Relaxed point defects in TiCaCu2O4 (P2/c)

Each is one defect in a periodic cell, named by the atoms that it adds and removes. Nearby atoms may have rearranged, and its site needn't be the most stable one. Unless it was free, the lattice is the bulk crystal's, which may come from another functional.

O in place of one Ca atom (Ca7Cu16O33Ti8, charge -1, atomic moments summing to 1 μB), loosely relaxed in r2SCAN:
64
Lattice="4.2909 -6.65 5.2153 4.2909 6.65 5.2153 -3.4407 0 10.435" pbc="T T T"
O 0.047 0.623 3.27
Cu 1.692 -2.1 3.856
Cu 1.763 0.645 3.92
O 3.476 0.702 4.564
O -0.849 -0.605 5.859
O 5.09 -4.496 6.241
Cu 0.909 2.185 6.402
Ti 4.132 -5.995 6.528
Cu 0.858 -0.532 6.543
Ti 3.904 0.753 6.528
Ca 3.882 4.118 6.514
O 2.292 -3.408 6.622
O 2.655 2.241 6.83
O 2.492 -4.847 6.872
O 2.552 -0.509 7.218
O -1.723 0.732 8.466
O 4.344 0.701 8.492
O 4.212 4.427 8.798
Ca 3.077 -4.027 8.905
O 4.301 -2.121 8.914
Ti 3.038 -0.821 9.061
Cu -0.014 0.642 9.125
Cu 6.062 0.61 9.138
Ca 2.944 2.483 9.079
Ti 2.995 5.856 9.127
Cu 0.018 -2.082 9.181
Cu 6.056 -2.137 9.169
O 1.782 -2.181 9.516
O 1.747 4.472 9.485
O 7.785 0.597 9.798
O 1.692 0.677 9.8
O -2.504 -0.746 11.07
O 3.46 -0.566 11.101
O 3.431 -4.361 11.256
O 3.337 2.286 11.332
Ti 2.224 -5.709 11.729
Cu -0.792 -0.654 11.716
Cu 5.178 -0.627 11.722
Ti 2.083 0.833 11.72
Cu 5.039 1.876 11.691
Ca 2.163 4.204 11.72
Ca 2.206 -2.441 11.753
Cu -0.877 2.135 11.829
O 0.948 -4.379 12.139
O 0.898 2.283 12.131
O 6.9 -0.691 12.375
O 0.91 -0.606 12.362
O 2.621 0.669 13.661
O 2.528 -2.239 14.019
O 2.566 4.487 13.954
Ti 1.26 5.844 14.233
Cu 4.322 0.646 14.337
Cu 4.277 -2.107 14.369
Ti 1.299 -0.824 14.416
Ca 1.397 2.484 14.374
Ca 1.148 -4.048 14.503
O 0.011 -2.087 14.51
O 0.096 4.411 14.666
O 6.043 0.724 14.973
O 1.763 -0.563 16.279
O 1.709 2.232 16.633
Cu 3.461 -0.562 16.918
Cu 3.471 2.185 17
O 5.166 -0.62 17.575

O in place of one Ca atom (Ca7Cu16O33Ti8, charge -3, atomic moments summing to 1 μB), loosely relaxed in r2SCAN:
64
Lattice="4.2909 -6.65 5.2153 4.2909 6.65 5.2153 -3.4407 0 10.435" pbc="T T T"
O 0.046 0.638 3.264
Cu 1.715 0.641 4.001
O 3.346 -2.159 4.078
O 3.449 0.652 4.57
Cu 1.671 -2.352 4.843
O -0.831 -0.466 5.801
Cu 0.944 2.139 6.344
Ti 4.019 -5.853 6.525
O 0.692 -2.535 6.477
Ca 4.011 4.151 6.54
Cu 0.877 -0.576 6.568
Ti 3.976 0.744 6.552
O 2.696 -4.634 6.764
O 2.696 2.262 6.787
O 2.597 -0.475 7.248
O -1.716 0.7 8.441
O 4.353 0.717 8.5
O 4.3 -2.179 8.843
O 4.236 4.424 8.817
Ca 3.043 -4.089 8.925
Ca 2.858 2.473 9.05
Ti 3.062 -0.854 9.08
Ti 3.042 5.79 9.082
Cu 6.049 -2.156 9.167
Cu 0.033 -2.135 9.247
Cu -0.03 0.604 9.15
Cu 6.045 0.64 9.188
O 1.814 -2.216 9.532
O 1.753 4.462 9.594
O 7.791 0.597 9.744
O 1.689 0.616 9.786
O -2.507 -0.714 11.025
O 3.487 -0.64 11.082
O 3.445 2.065 11.222
O 3.446 -4.386 11.268
Cu -0.759 -0.639 11.579
Cu -0.69 2.132 11.64
Cu 5.232 2.166 11.563
Ti 2.172 -5.757 11.667
Cu 5.227 -0.588 11.676
Ti 2.176 0.808 11.725
Ca 2.272 -2.465 11.777
Ca 2.609 4.165 11.767
O 0.964 -4.347 12.139
O 1.049 2.328 12.065
O 0.899 -0.664 12.36
O 6.92 -0.743 12.379
O 2.58 0.661 13.654
O 2.571 4.418 14.024
O 2.512 -2.236 14.06
Ca 1.297 2.467 14.328
Ti 1.298 5.829 14.268
Ti 1.168 -0.887 14.372
Cu 4.258 0.655 14.374
Ca 1.18 -4.083 14.471
Cu 4.261 -2.119 14.521
O 0.085 4.415 14.688
O 5.982 0.753 14.962
O 1.763 -0.581 16.267
O 1.841 -4.589 16.583
O 1.746 2.219 16.577
Cu 3.509 -0.62 16.85
Cu 3.517 2.157 16.896
O 5.222 -0.676 17.549

O in place of one Cu atom (Ca8Cu15O33Ti8, charge -1), loosely relaxed in r2SCAN:
64
Lattice="4.2909 -6.65 5.2153 4.2909 6.65 5.2153 -3.4407 0 10.435" pbc="T T T"
O -0.014 0.647 3.261
Cu 1.705 0.604 3.913
Cu 1.704 -2.101 4
O 3.462 -2.221 4.393
O 3.422 0.667 4.569
O -0.867 -0.659 5.871
Ti 3.844 -5.828 6.479
Cu 0.863 -0.675 6.497
Ca 3.785 4.174 6.528
Ti 3.921 0.825 6.571
Cu 0.876 2.086 6.577
Ca 4.173 -2.467 6.65
O 2.679 -4.36 6.865
O 2.639 2.191 6.925
O 2.586 -0.698 7.132
O 5.524 -1.937 8.477
O 4.267 0.579 8.479
O -1.717 0.711 8.476
O 4.247 4.452 8.784
O 4.137 -2.205 8.929
Cu 0.033 -2.109 9.047
Cu 6.073 -0.09 9.023
Ca 2.966 -4.201 9.13
Ti 2.833 -0.722 9.071
Cu -0.009 0.685 9.125
Ti 2.986 5.846 9.129
Ca 3.098 2.494 9.162
O 1.752 4.414 9.446
O 1.769 -2.229 9.524
O 7.665 0.602 9.803
O 1.706 0.718 9.778
O -2.588 -0.672 11.121
O 3.404 -0.571 11.089
O 3.419 -4.437 11.377
O 3.418 2.271 11.421
Cu -0.82 2.079 11.665
Ca 2.08 4.183 11.718
Ti 2.182 -5.821 11.799
Ca 2.249 -2.46 11.761
Cu -0.874 -0.636 11.779
Cu 5.105 -0.535 11.774
Ti 2.225 0.845 11.816
Cu 5.189 2.241 11.786
O 0.932 -4.39 12.057
O 0.921 2.203 12.108
O 0.856 -0.666 12.408
O 6.828 -0.621 12.401
O 2.587 0.66 13.702
O 2.566 4.444 13.926
O 2.477 -2.228 14.036
Ca 1.164 -4.184 14.331
Ti 1.178 -0.825 14.345
Cu 4.257 -2.167 14.356
Cu 4.293 0.592 14.371
Ca 1.312 2.5 14.373
Ti 1.21 5.751 14.384
O 0.146 4.393 14.757
O 6.008 0.633 15.014
O 1.752 -0.563 16.242
O 1.702 -4.499 16.54
O 1.674 2.254 16.648
Cu 3.479 -0.54 16.875
Cu 3.457 2.185 16.912
O 5.154 -0.626 17.611

O in place of one Cu atom (Ca8Cu15O33Ti8, charge -3), loosely relaxed in r2SCAN:
64
Lattice="4.2909 -6.65 5.2153 4.2909 6.65 5.2153 -3.4407 0 10.435" pbc="T T T"
O 0.092 0.688 3.263
Cu 1.778 -2.061 3.656
Cu 1.828 0.687 3.822
O 3.513 0.713 4.529
O -0.888 -0.617 5.829
O 5.061 -4.351 6.161
O 5.043 2.345 6.172
Ti 3.797 -5.793 6.435
Ca 3.723 -2.443 6.411
Ca 3.404 4.186 6.376
Cu 0.796 -0.491 6.564
Ti 3.9 0.865 6.6
Cu 0.815 2.286 6.62
O 2.593 -4.378 6.934
O 2.606 2.098 7.013
O 2.539 -0.62 7.121
O 4.328 0.639 8.446
O -1.721 0.687 8.421
O 4.256 -2.122 8.566
O 4.282 4.48 8.614
Cu 0.085 -2.101 9.034
Ti 3.102 -0.75 9.047
Cu 0.041 0.723 8.957
Cu 6.022 -2.197 9.067
Ti 3.108 5.893 9.089
Ca 3.23 -4.091 9.161
Ca 3.198 2.518 9.156
O 1.844 4.45 9.429
O 1.835 -2.204 9.452
O 1.709 0.78 9.733
O 7.809 0.698 9.798
O 5.511 -2.549 11.012
O 3.37 -0.531 11.032
O -2.627 -0.708 11.112
O 3.311 -4.414 11.431
O 3.351 2.302 11.425
Ti 2.049 -5.765 11.664
Ca 2.177 -2.412 11.696
Ti 2.096 0.865 11.651
Ca 2.055 4.24 11.707
Cu 5.076 -0.768 11.818
Cu -0.928 -0.642 11.812
Cu -0.928 2.233 11.849
Cu 5.088 2.165 11.933
O 0.843 -4.331 12.08
O 0.861 2.276 12.109
O 0.84 -0.594 12.351
O 6.845 -0.468 12.446
O 2.595 0.669 13.658
O 2.607 4.508 13.932
O 2.582 -2.167 13.955
Cu 4.374 -2.102 14.226
Cu 4.372 0.655 14.17
Ca 1.359 -4.137 14.322
Ti 1.329 -0.745 14.328
Ca 1.419 2.544 14.346
Ti 1.297 5.894 14.374
O 0.119 4.46 14.514
O 0.077 -2.185 14.579
O 6.046 0.748 14.938
O 1.703 -0.657 16.268
Cu 3.403 -0.655 16.947
Cu 3.367 2.313 16.954
O 5.12 -0.567 17.566

O in place of one Cu atom (Ca8Cu15O33Ti8, charge -2, atomic moments summing to 1 μB), loosely relaxed in r2SCAN:
64
Lattice="4.2909 -6.65 5.2153 4.2909 6.65 5.2153 -3.4407 0 10.435" pbc="T T T"
O 0.04 0.727 3.282
Cu 1.739 -2.041 3.741
Cu 1.769 0.708 3.878
O 3.495 0.699 4.501
O -0.846 -0.614 5.833
Ti 3.835 -5.79 6.406
Cu 0.897 2.237 6.418
Ca 3.477 4.204 6.422
Ca 3.88 -2.44 6.452
Cu 0.868 -0.525 6.484
Ti 4 0.847 6.612
O 2.61 -4.349 6.817
O 2.651 2.098 6.898
O 2.58 -0.654 7.108
O 4.311 0.644 8.445
O -1.727 0.703 8.417
O 4.257 4.47 8.633
O 4.193 -2.192 8.676
Ti 3.055 -0.772 9.039
Ca 2.952 -4.124 9.066
Cu -0.013 0.672 9.057
Ca 3.097 2.511 9.107
Ti 3.113 5.896 9.116
Cu 0.01 -2.082 9.176
Cu 5.926 -2.281 9.288
O 1.825 4.482 9.448
O 1.772 -2.153 9.53
O 1.684 0.756 9.734
O 7.794 0.684 9.778
O 3.431 -0.479 11.004
O -2.627 -0.697 11.105
O 3.389 -4.476 11.306
O 5.409 -2.479 11.319
O 3.364 2.297 11.376
Ti 2.084 -5.767 11.69
Ca 2.431 -2.417 11.731
Cu -0.897 -0.667 11.748
Ti 2.095 0.879 11.654
Ca 2.119 4.24 11.717
Cu 5.129 -0.611 11.778
Cu -0.882 2.187 11.78
Cu 5.117 2.182 11.79
O 0.932 -4.295 12.037
O 0.888 2.291 12.095
O 0.871 -0.638 12.313
O 6.868 -0.447 12.434
O 2.577 0.681 13.625
O 2.556 -2.163 14.002
O 2.554 4.506 13.964
Ca 1.298 -4.127 14.301
Ti 1.246 -0.747 14.272
Cu 4.292 0.641 14.272
Ca 1.37 2.54 14.347
Cu 4.331 -2.078 14.365
Ti 1.23 5.874 14.351
O 0.044 -2.18 14.625
O 0.042 4.46 14.564
O 5.988 0.687 14.97
O 1.726 -0.617 16.24
O 1.665 -4.382 16.568
O 1.67 2.332 16.598
Cu 3.463 -0.591 16.813
Cu 3.453 2.311 16.878
O 5.132 -0.583 17.556

O in place of one Ti atom (Ca8Cu16O33Ti7, charge -2), loosely relaxed in r2SCAN:
64
Lattice="4.2909 -6.65 5.2153 4.2909 6.65 5.2153 -3.4407 0 10.435" pbc="T T T"
O 0.03 0.453 3.712
Cu 1.678 -2.202 3.944
Cu 1.755 0.612 4.083
O 3.453 -2.154 4.284
O 3.495 4.361 4.26
O 3.496 0.706 4.578
O -0.926 -0.685 6
O 5.102 2.314 6.216
Ca 3.91 -2.243 6.534
Ti 3.861 0.947 6.525
Cu 0.849 2.191 6.461
Ca 3.861 4.374 6.532
Cu 0.798 -0.586 6.594
O 2.591 -4.108 6.708
O 3.82 -4.918 6.76
O 2.612 2.313 6.822
O 2.534 -0.57 7.188
O -1.73 0.696 8.477
O 4.227 0.687 8.465
O 4.251 -2.182 8.78
O 4.206 4.33 8.803
Ca 3.148 -4.273 9.03
Cu 5.957 0.635 9.022
Cu 0.011 -2.179 9.099
Cu 6.027 -2.184 9.111
Ti 2.94 -0.844 9.126
Cu -0.015 0.58 9.092
Ca 2.888 2.493 9.091
Ti 2.988 5.836 9.119
O 7.688 0.51 9.417
O 1.78 -2.287 9.456
O 1.702 4.352 9.592
O 1.678 0.612 9.798
O -2.398 -0.767 10.898
O 3.393 -0.689 11.068
O 3.378 -4.426 11.323
Cu 5.246 1.933 11.338
O 3.421 2.137 11.335
Ti 2.14 -5.878 11.744
Ca 2.14 -2.553 11.736
Cu -0.784 -0.686 11.653
Ti 2.16 0.797 11.745
Cu 5.058 -0.695 11.824
Ca 2.136 4.126 11.753
Cu -0.928 2.039 11.952
O 0.895 -4.417 12.129
O 0.876 2.143 12.122
O 0.88 -0.683 12.402
O 6.667 -0.769 12.593
O 2.6 0.632 13.675
O 2.56 4.364 13.907
O 2.485 -2.267 14.018
Ti 1.309 -0.828 14.329
Ca 1.116 -4.245 14.407
Cu 4.251 -2.183 14.39
Cu 4.283 0.573 14.397
Ca 1.365 2.511 14.376
Ti 1.266 5.862 14.381
O 5.999 0.682 15.008
O 1.752 -0.545 16.275
O 1.754 -4.072 16.618
Cu 3.473 -0.576 16.897
Cu 3.424 2.195 17.003
O 5.187 -0.673 17.506

O in place of one Ti atom (Ca8Cu16O33Ti7, charge -4), loosely relaxed in r2SCAN:
64
Lattice="4.2909 -6.65 5.2153 4.2909 6.65 5.2153 -3.4407 0 10.435" pbc="T T T"
O 0.066 0.412 3.632
Cu 1.699 -2.251 3.827
Cu 1.779 0.585 4.068
O 3.518 0.666 4.578
O -0.92 -0.742 5.957
O 5.122 2.28 6.251
O 4.196 -4.516 6.407
Cu 0.868 2.116 6.376
Ca 3.626 -2.357 6.471
Ti 3.88 0.874 6.543
Ca 3.811 4.329 6.473
Cu 0.784 -0.664 6.634
O 2.621 2.282 6.777
O 2.517 -0.498 7.232
O 1.929 -3.379 7.346
O -1.719 0.619 8.445
O 4.267 0.683 8.469
O 4.268 -2.188 8.745
O 4.22 4.281 8.731
Ca 3.167 -4.314 8.865
Cu 0.1 -2.267 8.913
Cu 6.023 0.544 8.897
Cu 6.058 -2.247 9.014
Ca 2.897 2.44 9.045
Cu -0.017 0.491 9.075
Ti 3.043 5.8 9.094
Ti 2.964 -0.901 9.157
O 7.718 0.386 9.393
O 1.731 4.303 9.54
O 1.771 -2.193 9.652
O 1.657 0.595 9.794
O -2.379 -0.876 10.867
O 3.427 -0.705 11.09
O 3.253 2.081 11.237
O 3.39 -4.489 11.259
Ti 2.138 -5.906 11.702
Cu -0.788 -0.766 11.666
Ti 2.094 0.717 11.705
Ca 2.072 4.076 11.706
Ca 2.205 -2.612 11.791
Cu 5.076 -0.684 11.848
Cu -0.785 2.318 11.917
Cu 4.818 2.58 11.869
O 0.921 -4.466 12.177
O 0.93 2.093 12.247
O 0.877 -0.747 12.405
O 6.699 -0.773 12.576
O 2.616 0.543 13.68
O 2.601 4.304 13.833
O 2.515 -2.308 14.028
Cu 4.325 0.529 14.324
Ti 1.309 5.775 14.345
Cu 4.275 -2.228 14.395
Ti 1.336 -0.885 14.354
Ca 1.481 2.441 14.422
Ca 1.156 -4.344 14.542
O 0.019 -2.213 14.624
O 0.089 4.262 14.629
O 6.022 0.631 14.984
O 1.698 -0.621 16.303
O 1.982 -3.678 16.537
Cu 3.43 -0.653 16.916
Cu 3.436 2.144 17.093
O 5.175 -0.713 17.46

O in place of one Ti atom (Ca8Cu16O33Ti7, charge -3, atomic moments summing to 1 μB), loosely relaxed in r2SCAN:
64
Lattice="4.2909 -6.65 5.2153 4.2909 6.65 5.2153 -3.4407 0 10.435" pbc="T T T"
O 0.089 0.42 3.634
Cu 1.729 -2.223 3.768
Cu 1.816 0.605 4.001
O 3.537 0.682 4.567
O -0.931 -0.743 5.96
O 5.101 2.274 6.257
O 4.065 -4.58 6.392
Cu 0.846 2.149 6.449
Ca 3.662 -2.33 6.458
Ti 3.836 0.893 6.512
Ca 3.789 4.341 6.471
Cu 0.774 -0.608 6.619
O 2.607 2.29 6.807
O 2.509 -0.521 7.218
O 2.027 -3.562 7.26
O -1.716 0.635 8.454
O 4.262 0.67 8.46
O 4.301 -2.185 8.721
O 4.244 4.299 8.72
Ca 3.238 -4.312 8.945
Cu 6.022 0.536 8.885
Cu 6.099 -2.262 8.959
Cu 0.095 -2.218 8.979
Cu -0.006 0.53 9.062
Ca 2.946 2.46 9.073
Ti 3.056 5.808 9.086
Ti 3.036 -0.873 9.152
O 7.718 0.395 9.385
O 1.81 -2.214 9.549
O 1.748 4.311 9.526
O 1.667 0.608 9.79
O -2.38 -0.866 10.874
O 3.414 -0.689 11.08
O 3.382 -4.467 11.291
O 3.233 2.131 11.297
Ti 2.129 -5.9 11.703
Cu -0.805 -0.744 11.701
Ti 2.036 0.729 11.701
Ca 1.988 4.097 11.707
Ca 2.16 -2.599 11.753
Cu 5.048 -0.691 11.877
Cu 4.842 2.476 11.907
Cu -0.901 2.14 12.114
O 0.902 -4.455 12.166
O 0.877 2.092 12.252
O 0.879 -0.734 12.403
O 6.685 -0.761 12.578
O 2.628 0.539 13.669
O 2.631 4.323 13.818
O 2.531 -2.328 14.004
Cu 4.304 -2.223 14.317
Cu 4.338 0.532 14.316
Ti 1.321 5.798 14.347
Ti 1.387 -0.888 14.367
Ca 1.523 2.448 14.42
Ca 1.145 -4.326 14.511
O 0.039 -2.198 14.62
O 0.12 4.263 14.614
O 6.034 0.652 14.984
O 1.702 -0.631 16.3
O 1.898 -3.845 16.617
Cu 3.418 -0.627 16.941
Cu 3.414 2.158 17.107
O 5.164 -0.68 17.463

Ca in place of one O atom (Ca9Cu16O31Ti8, charge +2), loosely relaxed in r2SCAN:
64
Lattice="4.2909 -6.65 5.2153 4.2909 6.65 5.2153 -3.4407 0 10.435" pbc="T T T"
O -0.077 0.603 3.172
Cu 1.641 0.691 3.849
Cu 1.651 -2.079 4.134
O 3.434 -2.195 4.283
O 3.445 4.409 4.515
O 3.343 0.678 4.555
O -0.892 -0.659 5.867
Ti 3.773 0.814 6.45
Ti 3.859 -5.816 6.462
Ca 3.829 -2.487 6.526
Cu 0.82 -0.771 6.528
Cu 0.847 1.701 6.701
Ca 4.469 4.193 6.685
O 2.568 -4.43 6.831
O 2.611 2.358 6.815
O 2.549 -0.657 7.163
Cu 6.069 -2.317 8.314
O 4.205 0.631 8.461
O -1.758 0.675 8.464
O 4.205 4.459 8.902
Cu 0.066 -2.142 8.989
Cu 5.953 0.396 9.012
Ca 2.937 -4.256 9.077
Cu -0.038 0.607 9.066
Ca 3 2.536 9.111
Ti 2.86 5.802 9.054
Ti 2.874 -0.616 9.177
O 1.888 -2.23 9.349
O 1.669 4.397 9.47
O 7.636 0.586 9.75
O 1.657 0.692 9.777
Ca 5.764 -2.47 10.948
O 3.482 -0.691 11.016
O -2.536 -0.531 11.041
O 3.459 -4.389 11.344
O 3.333 2.236 11.38
Ca 2.039 -2.476 11.665
Cu -0.832 -0.45 11.685
Cu 5.097 2.286 11.727
Ca 2.106 4.194 11.749
Ti 2.269 -5.821 11.787
Ti 2.065 0.901 11.83
Cu -0.98 2.311 11.893
O 0.935 -4.468 11.992
Cu 4.958 -0.162 12.109
O 0.834 2.251 12.136
O 6.779 -0.816 12.328
O 0.853 -0.606 12.366
O 2.547 0.692 13.708
O 2.445 -2.23 13.928
O 2.532 4.447 14.027
Ca 1.134 -4.188 14.265
Cu 4.202 -2.13 14.312
Ti 1.247 -0.841 14.347
Ti 1.163 5.769 14.34
Cu 4.247 0.632 14.417
Ca 1.233 2.513 14.391
O 5.99 0.609 15.005
O 1.658 -0.626 16.246
O 1.593 -4.431 16.5
O 1.697 2.1 16.61
Cu 3.477 1.995 16.855
Cu 3.357 -0.696 16.985
O 5.073 -0.697 17.653

Ca in place of one O atom (Ca9Cu16O31Ti8, charge +4), loosely relaxed in r2SCAN:
64
Lattice="4.2909 -6.65 5.2153 4.2909 6.65 5.2153 -3.4407 0 10.435" pbc="T T T"
Ca 1.958 -0.636 3.184
O 3.358 -2.2 4.225
Cu 2.109 2.171 4.298
O 3.501 4.381 4.256
Cu 1.58 -3.06 4.414
O 3.33 0.697 4.517
O -0.915 -0.735 5.855
Ti 3.652 -5.834 6.21
O 5.008 -4.549 6.286
O 5.026 2.184 6.267
Ca 3.844 -2.464 6.511
Ti 3.696 0.811 6.473
Cu 0.771 2.175 6.454
Ca 3.821 4.17 6.536
Cu 0.778 -0.701 6.602
O 2.53 -4.392 6.771
O 2.523 2.259 6.868
O 2.531 -0.644 7.156
O -1.712 0.643 8.429
O 4.249 0.605 8.428
O 4.258 -2.273 8.762
O 4.375 4.59 8.813
Ca 2.835 -4.134 9.045
Cu 0.038 -2.065 9.048
Cu 0.038 0.62 8.988
Cu 5.959 0.783 9.003
Cu 6.031 -2.199 9.06
Ca 3.054 2.409 9.138
Ti 3.098 -0.83 9.184
Ti 2.812 5.663 9.251
O 1.778 -2.186 9.445
O 1.721 4.248 9.48
O 7.68 0.694 9.612
O 1.694 0.644 9.781
Cu -0.693 -0.57 11.048
O 3.464 -0.668 11.088
O -2.623 -0.612 11.085
O 3.314 -4.454 11.279
O 3.273 2.19 11.425
Cu 5.058 2.168 11.631
Ti 2.095 -5.821 11.739
Ca 2.059 -2.491 11.695
Ti 1.998 0.793 11.708
Ca 1.988 4.085 11.768
Cu 5.152 -0.534 11.883
Cu -0.99 2.111 12.014
O 0.847 -4.472 12.093
O 0.805 2.159 12.227
O 0.709 -0.662 12.364
O 6.976 -0.493 12.523
O 2.572 0.523 13.662
O 2.509 -2.266 13.941
O 2.566 4.447 13.957
Cu 4.282 -2.185 14.234
Ca 1.345 -4.153 14.334
Cu 4.305 0.482 14.265
Ti 1.314 5.778 14.28
Ti 1.376 -0.867 14.372
Ca 1.59 2.432 14.436
O 6.007 0.587 14.952
O 1.677 -0.649 16.242
Cu 3.377 -0.605 16.954
Cu 3.342 2.11 17.112
O 5.09 -0.671 17.617

Ca in place of one O atom (Ca9Cu16O31Ti8, charge +3, atomic moments summing to 0.6 μB), loosely relaxed in r2SCAN:
64
Lattice="4.2909 -6.65 5.2153 4.2909 6.65 5.2153 -3.4407 0 10.435" pbc="T T T"
O -0.107 0.626 3.187
Cu 1.622 0.669 3.859
Cu 1.654 -2.086 4.151
O 3.43 -2.204 4.33
O 3.451 4.381 4.518
O 3.335 0.688 4.553
O -0.907 -0.671 5.872
Ti 3.744 0.818 6.438
Ti 3.857 -5.806 6.479
Cu 0.808 -0.77 6.522
Ca 3.88 -2.471 6.56
Cu 0.82 1.715 6.691
Ca 4.478 4.2 6.683
O 2.578 -4.405 6.807
O 2.592 2.351 6.824
O 2.534 -0.656 7.158
Cu 6.533 -2.322 8.209
O 4.207 0.562 8.477
O -1.791 0.668 8.472
O 4.214 4.472 8.895
Cu 0.071 -2.109 8.991
Cu 5.952 0.465 9.039
Ca 2.774 -4.31 9.065
Cu -0.076 0.645 9.083
Ca 3.049 2.538 9.115
Ti 2.852 5.778 9.058
Ti 2.767 -0.551 9.17
O 1.896 -2.218 9.346
O 1.673 4.367 9.457
O 7.637 0.583 9.761
O 1.612 0.767 9.779
Ca 5.782 -2.477 10.915
O 3.448 -0.665 10.988
O -2.535 -0.516 11.046
O 3.438 -4.408 11.301
O 3.336 2.235 11.39
Ca 2.054 -2.477 11.672
Cu -0.835 -0.448 11.699
Cu 5.105 2.3 11.696
Ca 2.088 4.182 11.743
Ti 2.253 -5.833 11.777
Ti 2.076 0.899 11.845
Cu -0.959 2.301 11.878
O 0.933 -4.467 11.988
Cu 4.956 -0.16 12.052
O 0.837 2.245 12.171
O 6.769 -0.812 12.322
O 0.848 -0.615 12.368
O 2.543 0.667 13.707
O 2.439 -2.239 13.937
O 2.536 4.464 14.032
Ca 1.117 -4.181 14.276
Cu 4.2 -2.176 14.314
Ti 1.23 -0.861 14.341
Ti 1.204 5.806 14.341
Cu 4.226 0.575 14.412
Ca 1.309 2.496 14.419
O 5.947 0.55 15.029
O 1.65 -0.623 16.242
O 1.608 -4.419 16.53
O 1.688 2.091 16.656
Cu 3.364 -0.65 16.918
Cu 3.468 1.997 16.889
O 5.052 -0.701 17.656

Ca in place of one Cu atom (Ca9Cu15O32Ti8, charge +1), loosely relaxed in r2SCAN:
64
Lattice="4.2909 -6.65 5.2153 4.2909 6.65 5.2153 -3.4407 0 10.435" pbc="T T T"
O -0.005 0.577 3.227
Cu 1.7 -2.378 3.949
Cu 1.691 0.509 3.926
O 3.467 -2.302 4.285
O 3.443 4.483 4.289
O 3.406 0.565 4.579
O -0.847 -0.687 5.833
Ti 3.834 -5.835 6.494
Ca 3.927 -2.501 6.546
Cu 0.861 -0.624 6.511
Cu 0.902 2.078 6.501
Ca 3.966 4.142 6.532
Ti 3.971 0.808 6.553
O 2.677 2.188 6.814
O 2.635 -4.43 6.893
O 2.575 -0.67 7.185
O -1.709 0.591 8.458
O 4.417 0.682 8.459
O 4.184 -2.19 8.799
O 4.229 4.351 8.794
Cu 6.056 1.645 8.983
Ca 3.074 -4.204 9.147
Ti 2.819 -0.918 9.074
Cu -0.011 0.554 9.144
Ca 2.899 2.425 9.085
Ti 3.01 5.786 9.119
Cu -0.064 -2.209 9.159
O 1.694 -2.324 9.526
O 1.742 4.418 9.458
Ca 5.864 -0.997 9.584
O 1.706 0.581 9.792
O 7.602 0.688 9.765
O -2.58 -0.64 11.034
O 3.458 -0.673 11.09
O 3.415 2.195 11.332
O 3.419 -4.482 11.405
Cu -0.835 2.078 11.648
Cu 5.187 2.162 11.646
Ti 2.145 -5.858 11.724
Cu -0.849 -0.615 11.678
Ca 2.154 4.13 11.705
Ca 2.189 -2.514 11.77
Ti 2.225 0.797 11.773
O 0.923 2.171 12.017
O 0.929 -4.448 12.095
Cu 4.976 -0.602 12.179
O 6.837 -0.705 12.343
O 0.846 -0.69 12.394
O 2.55 0.66 13.704
O 2.507 -2.222 14.019
O 2.476 4.336 13.962
Ti 1.197 -0.86 14.314
Ca 1.091 2.458 14.283
Ti 1.317 5.757 14.335
Ca 1.362 -4.213 14.354
Cu 4.268 -2.127 14.352
Cu 4.266 0.603 14.373
O 6.007 0.632 14.989
O 1.733 -0.666 16.29
O 1.713 2.203 16.505
O 1.673 -4.479 16.611
Cu 3.497 -0.618 16.793
Cu 3.458 2.157 16.95
O 5.15 -0.679 17.584

Ca in place of one Ti atom (Ca9Cu16O32Ti7, charge -2), loosely relaxed in r2SCAN:
64
Lattice="4.2909 -6.65 5.2153 4.2909 6.65 5.2153 -3.4407 0 10.435" pbc="T T T"
O -0.049 0.595 3.554
Cu 1.719 -2.165 3.912
Cu 1.678 0.611 4.088
O 3.473 4.387 4.258
O 3.438 0.663 4.579
O -0.888 -0.687 5.933
Ca 3.865 -5.811 6.523
Ca 3.856 -2.424 6.518
Ti 3.858 0.836 6.518
Cu 0.857 2.135 6.518
Ca 3.865 4.186 6.52
Cu 0.835 -0.629 6.556
O 2.625 2.243 6.86
O 2.502 -4.104 6.998
O 2.557 -0.603 7.19
O -1.695 0.62 8.448
O 4.288 0.658 8.458
O 4.231 -2.201 8.811
O 4.247 4.384 8.78
Cu 6.045 0.609 8.954
Ca 2.961 -4.169 9.149
Cu -0.011 -2.176 9.094
Cu 6.003 -2.17 9.118
Ti 2.991 -0.822 9.13
Cu 0.014 0.59 9.102
Ca 3.002 2.477 9.118
Ti 2.998 5.816 9.135
O 1.743 -2.183 9.512
O 7.774 0.598 9.486
O 1.753 4.349 9.551
O 1.716 0.66 9.781
O -2.461 -0.819 10.933
O 3.414 -0.656 11.077
O 3.379 -4.434 11.412
O 3.365 2.185 11.361
Cu -0.799 -0.671 11.63
Ti 2.142 -5.876 11.737
Ca 2.143 -2.49 11.738
Ti 2.136 0.818 11.734
Cu -0.82 2.32 11.674
Ca 2.14 4.136 11.738
Cu 5.078 -0.665 11.83
Cu 5.099 2.322 11.79
O 0.906 -4.428 12.052
O 0.913 2.189 12.108
O 0.864 -0.655 12.384
O 6.74 -0.817 12.528
O 2.566 0.658 13.689
O 2.529 4.344 13.92
O 2.539 -2.19 13.958
Ca 1.313 -4.165 14.312
Ti 1.297 -0.822 14.332
Ca 1.283 2.477 14.347
Ti 1.277 5.814 14.325
Cu 4.291 -2.179 14.384
Cu 4.266 0.591 14.369
O 0.048 -2.191 14.658
O 5.975 0.619 15.024
O 1.719 -0.608 16.273
O 1.777 -4.103 16.466
O 1.66 2.232 16.608
Cu 3.443 -0.628 16.903
Cu 3.428 2.137 16.953
O 5.163 -0.685 17.532
